Relaxed crystal structures

CsZn2SiAs3 (P42/mmc), relaxed in r2SCAN:
{"group": "P4_2/mmc", "cell": {"a": 7.07, "c": 6.845}, "sites": [["Cs", "2d", 0, 0.5, 0.5], ["Si", "2e", 0, 0, 0.25], ["As", "2f", 0.5, 0.5, 0.25], ["As", "4l", 0.2431, 0, 0.5], ["Zn", "4m", 0.2555, 0.5, 0]]}

CsZnAl2As3 (P42/mmc), relaxed in r2SCAN:
{"group": "P4_2/mmc", "cell": {"a": 7.048, "c": 7.113}, "sites": [["Cs", "2d", 0, 0.5, 0.5], ["Zn", "2e", 0, 0, 0.25], ["As", "2f", 0.5, 0.5, 0.25], ["As", "4l", 0.2486, 0, 0.5], ["Al", "4m", 0.2418, 0.5, 0]]}

CsZnAlAs2 (I-4m2), relaxed in r2SCAN:
{"group": "I-4m2", "cell": {"a": 4.114, "c": 15.483}, "sites": [["Cs", "2a", 0, 0, 0], ["Zn", "2c", 0, 0.5, 0.25], ["Al", "2d", 0, 0.5, 0.75], ["As", "4e", 0, 0, 0.3461]]}

Cs2ZnAlAs2Br (I-4m2), relaxed in r2SCAN:
{"group": "I-4m2", "cell": {"a": 4.149, "c": 24.276}, "sites": [["Cs", "4e", 0, 0, 0.0912], ["Br", "2b", 0, 0, 0.5], ["Zn", "2c", 0, 0.5, 0.25], ["Al", "2d", 0, 0.5, 0.75], ["As", "4e", 0, 0, 0.3108]]}

Cs2ZnAlAs2I (I-4m2), relaxed in r2SCAN:
{"group": "I-4m2", "cell": {"a": 4.201, "c": 25.067}, "sites": [["Cs", "4e", 0, 0, 0.0979], ["I", "2b", 0, 0, 0.5], ["Zn", "2c", 0, 0.5, 0.25], ["Al", "2d", 0, 0.5, 0.75], ["As", "4e", 0, 0, 0.3082]]}

Rb2ZnAlAs2Br (I-4m2), relaxed in r2SCAN:
{"group": "I-4m2", "cell": {"a": 4.088, "c": 23.174}, "sites": [["Rb", "4e", 0, 0, 0.0893], ["Br", "2b", 0, 0, 0.5], ["Zn", "2c", 0, 0.5, 0.25], ["Al", "2d", 0, 0.5, 0.75], ["As", "4e", 0, 0, 0.3148]]}

K2ZnAlAs2Cl (I-4m2), relaxed in r2SCANh:
{"group": "I-4m2", "cell": {"a": 4.001, "c": 22.008}, "sites": [["K", "4e", 0, 0, 0.0843], ["Cl", "2b", 0, 0, 0.5], ["Zn", "2c", 0, 0.5, 0.25], ["Al", "2d", 0, 0.5, 0.75], ["As", "4e", 0, 0, 0.3194]]}

Rb2ZnAlAs2I (I-4m2), relaxed in r2SCANh:
{"group": "I-4m2", "cell": {"a": 4.143, "c": 23.869}, "sites": [["Rb", "4e", 0, 0, 0.0958], ["I", "2b", 0, 0, 0.5], ["Zn", "2c", 0, 0.5, 0.25], ["Al", "2d", 0, 0.5, 0.75], ["As", "4e", 0, 0, 0.3119]]}

Rb2ZnGaAs2Br (I-4m2), relaxed in r2SCAN:
{"group": "I-4m2", "cell": {"a": 4.098, "c": 23.173}, "sites": [["Rb", "4e", 0, 0, 0.0893], ["Br", "2b", 0, 0, 0.5], ["Zn", "2c", 0, 0.5, 0.25], ["Ga", "2d", 0, 0.5, 0.75], ["As", "4e", 0, 0, 0.3157]]}

RbZnAlAs2 (I-4m2), relaxed in r2SCAN:
{"group": "I-4m2", "cell": {"a": 4.079, "c": 14.878}, "sites": [["Rb", "2a", 0, 0, 0], ["Zn", "2c", 0, 0.5, 0.25], ["Al", "2d", 0, 0.5, 0.75], ["As", "4e", 0, 0, 0.3511]]}

Rb2ZnAlAs2Br (P3m1), relaxed in r2SCAN:
{"group": "P3m1", "cell": {"a": 4.177, "c": 13.317}, "sites": [["Br", "1a", 0, 0, 0], ["Rb", "1c", "2/3", "1/3", 0.1732], ["As", "1b", "1/3", "2/3", 0.372], ["Zn", "1c", "2/3", "1/3", 0.4219], ["Al", "1b", "1/3", "2/3", 0.5581], ["As", "1c", "2/3", "1/3", 0.6269], ["Rb", "1b", "1/3", "2/3", 0.8273]]}

Rb2ZnAlAs2Br (Cmme), relaxed in r2SCAN:
{"group": "Cmme", "cell": {"a": 5.822, "b": 23.117, "c": 5.776}, "sites": [["Zn", "4a", 0.25, 0, 0], ["Al", "4b", 0.25, 0, 0.5], ["As", "8m", 0, 0.0646, 0.2609], ["Rb", "8m", 0, 0.1606, 0.7532], ["Br", "4g", 0, 0.25, 0.2511]]}
